Relaxed structures from a DFT study of borazine adsorbed on α-cristobalite SiO2(101) with 4.9 single silanols per nm²

They can include metastable forms and reference structures, such as a clean host or a free molecule. Learned potentials proposed many of the starting structures, and made any amorphous part.

A slab (B3H22N3O64Si32), relaxed in r2SCAN+rVV10 with the first 40 atoms held:
124
Lattice="12.8567 0 0 -2.0524 12.6918 0 0 0 29" pbc="T T F"
H 7.08 2.814 5
H 3.353 5.987 5
H -0.375 9.16 5
H 8.755 12.333 5
H 1.73 0.184 5.474
H 10.859 3.357 5.474
H 7.132 6.53 5.474
H 3.405 9.703 5.474
O 5.86 1.102 6.332
O 2.133 4.275 6.332
O 11.262 7.448 6.332
O 7.535 10.621 6.332
Si 6.589 2.542 6.355
Si 2.862 5.715 6.355
Si -0.866 8.888 6.355
Si 8.264 12.061 6.355
Si 2.254 0.294 6.843
O 9.267 0.518 6.773
Si 11.383 3.467 6.843
O 5.539 3.691 6.773
Si 7.656 6.64 6.843
O 1.812 6.864 6.773
Si 3.929 9.813 6.843
O 10.941 10.037 6.773
O 0 2.816 6.898
O 9.129 5.989 6.898
O 5.402 9.162 6.898
O 1.675 12.335 6.898
Si 5.232 0.017 7.345
O 2.383 1.84 7.29
Si 1.505 3.19 7.345
O 11.512 5.013 7.29
Si 10.634 6.363 7.345
O 7.785 8.186 7.29
Si 6.907 9.536 7.345
O 4.058 11.358 7.29
O 7.806 2.577 7.414
O 4.078 5.75 7.414
O 0.351 8.923 7.414
O 9.48 12.096 7.414
Si 9.101 1.72 7.847
O 10.409 2.669 7.866
Si 5.379 4.892 7.851
O 6.68 5.849 7.863
Si 1.65 8.064 7.855
O 2.953 9.019 7.863
Si 10.78 11.24 7.854
O -0.774 12.193 7.864
O 5.248 0.661 8.821
O 1.539 3.798 8.839
O 10.675 7.003 8.823
O 6.922 10.167 8.833
O 8.862 1.15 9.338
O 5.203 4.311 9.345
O 1.456 7.495 9.355
O 10.582 10.686 9.36
O 9.251 5.286 10.205
O 1.769 11.665 10.234
Si 4.585 0.403 10.264
O 0.097 2.14 10.287
Si 0.899 3.55 10.296
Si 10.011 6.716 10.257
O 5.472 8.501 10.251
Si 6.269 9.908 10.284
O 3.56 1.596 10.617
O -0.12 4.763 10.614
O 8.963 7.896 10.598
O 5.266 11.115 10.658
Si 9.384 1.327 10.856
Si 5.688 4.52 10.877
Si 1.938 7.688 10.891
Si 11.061 10.859 10.898
O 10.844 0.662 11.002
O 7.165 3.91 11.114
O 3.409 7.068 11.117
O -0.315 10.262 11.108
O 9.538 2.882 11.27
O 5.805 6.086 11.251
O 2.054 9.251 11.283
O 5.756 0.425 11.376
Si 12.357 1.098 11.37
O 2.052 3.563 11.426
Si 8.714 4.269 11.355
O 11.163 6.739 11.392
Si 4.951 7.45 11.377
O 7.442 9.892 11.403
Si 1.229 10.635 11.371
O -1.713 12.408 11.355
Si 8.763 9.024 11.741
O 8.35 0.565 11.837
Si 3.392 2.717 11.785
O 4.641 3.744 11.823
Si -0.366 5.886 11.755
O 0.89 6.9 11.841
O 10.034 10.018 11.823
Si 5.018 12.271 11.765
O 12.47 1.857 12.802
O 8.94 4.983 12.807
O 1.407 11.338 12.831
O 5.14 8.109 12.852
O 3.272 2.017 13.236
H 9.842 4.932 13.154
O -0.71 5.156 13.17
H 8.723 7.356 13.227
H 6.034 8.101 13.215
O 8.493 8.293 13.176
H 2.304 11.348 13.193
O 4.658 11.636 13.22
H 3.073 1.075 13.257
H -0.336 4.276 13.299
H 5.201 10.906 13.537
H 12.225 1.357 13.598
H 6.889 10.488 14.389
H 9.328 9.984 14.63
B 7.71 11.312 14.681
H 8.449 0.256 14.793
N 9.078 10.944 14.815
N 7.358 12.672 14.916
B 10.093 11.869 15.181
B 10.363 0.965 15.297
H -1.622 11.546 15.303
N 11.733 0.539 15.388
H 10.054 2.098 15.51
H 12.414 1.19 15.748

A slab (B3H22N3O64Si32), relaxed in r2SCAN+rVV10 with the first 40 atoms held:
124
Lattice="12.8567 0 0 -2.0524 12.6918 0 0 0 29" pbc="T T F"
H 7.08 2.814 5
H 3.353 5.987 5
H -0.375 9.16 5
H 8.755 12.333 5
H 1.73 0.184 5.474
H 10.859 3.357 5.474
H 7.132 6.53 5.474
H 3.405 9.703 5.474
O 5.86 1.102 6.332
O 2.133 4.275 6.332
O 11.262 7.448 6.332
O 7.535 10.621 6.332
Si 6.589 2.542 6.355
Si 2.862 5.715 6.355
Si -0.866 8.888 6.355
Si 8.264 12.061 6.355
Si 2.254 0.294 6.843
O 9.267 0.518 6.773
Si 11.383 3.467 6.843
O 5.539 3.691 6.773
Si 7.656 6.64 6.843
O 1.812 6.864 6.773
Si 3.929 9.813 6.843
O 10.941 10.037 6.773
O 0 2.816 6.898
O 9.129 5.989 6.898
O 5.402 9.162 6.898
O 1.675 12.335 6.898
Si 5.232 0.017 7.345
O 2.383 1.84 7.29
Si 1.505 3.19 7.345
O 11.512 5.013 7.29
Si 10.634 6.363 7.345
O 7.785 8.186 7.29
Si 6.907 9.536 7.345
O 4.058 11.358 7.29
O 7.806 2.577 7.414
O 4.078 5.75 7.414
O 0.351 8.923 7.414
O 9.48 12.096 7.414
Si 1.647 8.066 7.847
Si 9.105 1.718 7.855
O 10.408 2.673 7.864
Si 5.378 4.894 7.854
O 6.681 5.847 7.865
O 2.955 9.014 7.866
Si 10.781 11.238 7.851
O -0.774 12.195 7.862
O 5.272 0.656 8.823
O 1.52 3.822 8.832
O 10.649 7.008 8.821
O 6.941 10.144 8.839
O 1.406 7.496 9.338
O 10.605 10.657 9.346
O 8.911 1.149 9.355
O 5.18 4.343 9.361
O 0.07 2.154 10.249
O 9.223 5.319 10.233
O 1.796 11.632 10.208
Si 4.608 0.369 10.259
Si 0.867 3.562 10.282
Si 9.986 6.749 10.263
O 5.498 8.486 10.287
Si 6.3 9.896 10.296
O 3.562 1.551 10.6
O 8.96 7.942 10.617
O 5.281 11.109 10.614
O -0.138 4.768 10.655
Si 9.392 1.343 10.892
Si 5.658 4.515 10.899
Si 1.928 7.673 10.857
Si 11.089 10.866 10.878
O 3.388 7.008 11.002
O 10.863 0.724 11.118
O 7.139 3.919 11.11
O -0.291 10.256 11.115
O 9.506 2.906 11.284
O 2.081 9.227 11.272
O -1.65 12.432 11.253
O 5.761 0.394 11.392
Si 12.406 1.105 11.377
O 2.039 3.547 11.402
Si 8.683 4.291 11.372
O 5.74 6.064 11.359
O 11.158 6.772 11.375
Si 4.9 7.445 11.372
O 7.453 9.909 11.427
Si 1.258 10.614 11.357
Si 3.36 2.68 11.742
O 8.345 0.554 11.841
O 4.631 3.673 11.824
Si -0.386 5.923 11.763
O 0.893 6.908 11.837
Si 8.793 9.063 11.785
O 10.041 10.09 11.823
Si 5.036 12.231 11.755
O 8.863 4.995 12.831
O 5.011 8.209 12.803
O 1.484 11.328 12.809
O -0.26 1.768 12.851
H 3.323 1.016 13.233
H 0.634 1.755 13.214
O 3.089 1.952 13.179
H 9.76 5.007 13.191
O -0.749 5.284 13.216
O 8.672 8.364 13.237
H 2.386 11.276 13.157
O 4.694 11.5 13.171
H 8.475 7.421 13.258
H 5.065 10.618 13.296
H -0.22 4.54 13.523
H 4.76 7.715 13.601
H 1.499 4.144 14.377
H 3.941 3.665 14.642
B 2.308 4.975 14.678
N 3.679 4.622 14.824
H 0.976 6.596 14.78
N 1.94 6.332 14.912
B 4.681 5.558 15.199
H 5.825 5.248 15.332
B 2.878 7.327 15.298
N 4.252 6.916 15.401
H 2.556 8.457 15.509
H 4.923 7.576 15.764

A slab (B3H22N3O64Si32), relaxed in r2SCAN+rVV10 with the first 40 atoms held:
124
Lattice="12.8567 0 0 -2.0524 12.6918 0 0 0 29" pbc="T T F"
H 7.08 2.814 5
H 3.353 5.987 5
H -0.375 9.16 5
H 8.755 12.333 5
H 1.73 0.184 5.474
H 10.859 3.357 5.474
H 7.132 6.53 5.474
H 3.405 9.703 5.474
O 5.86 1.102 6.332
O 2.133 4.275 6.332
O 11.262 7.448 6.332
O 7.535 10.621 6.332
Si 6.589 2.542 6.355
Si 2.862 5.715 6.355
Si -0.866 8.888 6.355
Si 8.264 12.061 6.355
Si 2.254 0.294 6.843
O 9.267 0.518 6.773
Si 11.383 3.467 6.843
O 5.539 3.691 6.773
Si 7.656 6.64 6.843
O 1.812 6.864 6.773
Si 3.929 9.813 6.843
O 10.941 10.037 6.773
O 0 2.816 6.898
O 9.129 5.989 6.898
O 5.402 9.162 6.898
O 1.675 12.335 6.898
Si 5.232 0.017 7.345
O 2.383 1.84 7.29
Si 1.505 3.19 7.345
O 11.512 5.013 7.29
Si 10.634 6.363 7.345
O 7.785 8.186 7.29
Si 6.907 9.536 7.345
O 4.058 11.358 7.29
O 7.806 2.577 7.414
O 4.078 5.75 7.414
O 0.351 8.923 7.414
O 9.48 12.096 7.414
Si 9.105 1.718 7.852
O 10.407 2.674 7.864
Si 5.379 4.892 7.853
O 6.679 5.849 7.863
Si 1.652 8.065 7.859
O 2.953 9.021 7.863
Si 10.779 11.238 7.853
O -0.775 12.193 7.864
O 5.256 0.658 8.822
O 1.51 3.818 8.834
O 10.647 7.017 8.815
O 6.926 10.191 8.817
O 8.902 1.144 9.348
O 10.582 10.66 9.349
O 5.194 4.319 9.352
O 1.48 7.511 9.37
O 9.184 5.359 10.235
Si 9.962 6.78 10.249
O 5.451 8.537 10.218
O 1.712 11.7 10.224
Si 4.561 0.421 10.252
O 0.027 2.195 10.278
Si 0.835 3.598 10.282
Si 6.237 9.956 10.25
O 3.546 1.636 10.566
O -0.155 4.832 10.609
O 8.94 7.989 10.571
O 5.222 11.166 10.579
Si 9.364 1.363 10.886
Si 5.652 4.543 10.892
Si 1.928 7.73 10.916
Si 11.04 10.883 10.888
O 10.827 0.739 11.139
O -0.345 10.28 11.148
O 9.49 2.931 11.246
O 7.124 3.947 11.164
O 5.761 6.114 11.248
O 3.403 7.144 11.201
O 2.03 9.298 11.294
O -1.702 12.45 11.25
O 5.705 0.437 11.395
Si 12.368 1.131 11.396
O 1.996 3.596 11.412
Si 8.676 4.318 11.38
O 11.128 6.823 11.367
Si 4.961 7.506 11.377
O 7.394 9.976 11.383
Si 1.197 10.676 11.379
Si 3.331 2.74 11.734
Si -0.416 5.958 11.746
Si 8.712 9.103 11.726
Si 4.985 12.277 11.738
O 8.298 0.592 11.829
O 4.59 3.751 11.822
O 9.985 10.093 11.831
O 0.867 6.939 11.852
O 8.933 5.005 12.835
O 5.279 8.218 12.816
O 1.418 11.404 12.824
O 12.552 1.769 12.877
O 3.059 1.97 13.148
H 6.21 8.183 13.088
O 8.341 8.362 13.132
O 4.647 11.537 13.149
H 3.299 1.035 13.188
H 0.59 1.8 13.236
H 9.847 4.96 13.154
O 11.998 5.268 13.151
H 2.307 11.324 13.196
H 8.718 7.49 13.294
H 5.064 10.684 13.312
H -0.284 4.618 13.572
H 5.028 5.456 14.301
B 3.887 5.645 14.605
H 3.991 7.73 14.556
H 3.298 3.618 14.656
N 2.978 4.562 14.805
N 3.373 6.964 14.77
B 1.615 4.771 15.143
B 2.024 7.238 15.129
H 0.844 3.849 15.218
H 1.615 8.356 15.239
N 1.173 6.11 15.341
H 0.205 6.275 15.56
